Relaxed structures from a DFT study of the reaction CCHCHCHCCHCHC* → CHCHCHC* + CCHCHC* on Rh(111) precovered with 6.0 O per nm²

They can include metastable forms and reference structures, such as a clean host or a free molecule. Learned potentials proposed many of the starting structures, and made any amorphous part.

A slab (O6Rh64), relaxed in rev-vdW-DF2 with the first 32 atoms held:
70
Lattice="10.7803 0 0 -5.3901 9.336 0 0 0 22.5" pbc="T T F"
Rh 0 1.556 6
Rh 2.695 1.556 6
Rh 5.39 1.556 6
Rh 8.085 1.556 6
Rh -1.347 3.89 6
Rh 1.347 3.89 6
Rh 4.043 3.89 6
Rh 6.738 3.89 6
Rh -2.695 6.224 6
Rh 0 6.224 6
Rh 2.695 6.224 6
Rh 5.39 6.224 6
Rh -4.043 8.558 6
Rh -1.348 8.558 6
Rh 1.348 8.558 6
Rh 4.043 8.558 6
Rh 1.347 0.778 8.2
Rh 4.043 0.778 8.2
Rh 6.738 0.778 8.2
Rh 9.433 0.778 8.2
Rh 0 3.112 8.2
Rh 2.695 3.112 8.2
Rh 5.39 3.112 8.2
Rh 8.085 3.112 8.2
Rh -1.347 5.446 8.2
Rh 1.347 5.446 8.2
Rh 4.043 5.446 8.2
Rh 6.738 5.446 8.2
Rh -2.695 7.78 8.2
Rh 0 7.78 8.2
Rh 2.695 7.78 8.2
Rh 5.39 7.78 8.2
Rh 6.737 2.332 10.34
Rh 2.698 0.004 10.377
Rh 5.39 0.003 10.374
Rh -1.343 2.325 10.381
Rh 1.345 2.342 10.371
Rh 4.042 2.324 10.385
Rh -2.691 4.667 10.352
Rh 0.014 4.672 10.389
Rh 2.696 4.678 10.366
Rh 5.38 4.661 10.36
Rh -4.045 7.007 10.36
Rh -1.339 6.998 10.365
Rh 1.345 7.013 10.379
Rh 4.026 7 10.363
Rh 2.685 9.334 10.371
Rh 5.376 9.328 10.361
Rh -1.379 3.862 12.518
Rh 6.728 3.94 12.519
Rh -2.732 6.21 12.517
Rh 5.414 6.2 12.517
Rh -0.06 1.544 12.596
Rh 5.416 1.594 12.581
Rh 8.101 1.625 12.591
Rh 4.114 3.903 12.581
Rh -4.054 8.51 12.567
Rh -1.38 8.538 12.563
Rh 4.061 8.537 12.558
Rh 2.742 1.488 12.668
Rh 1.338 3.868 12.651
Rh -0.082 6.199 12.676
Rh 2.726 6.221 12.7
Rh 1.357 8.589 12.887
O 1.246 0.701 13.822
O 2.82 3.111 13.821
O 6.756 1.01 13.894
O 1.297 5.404 13.862
O -0.212 7.778 13.908
O 2.907 7.785 13.917
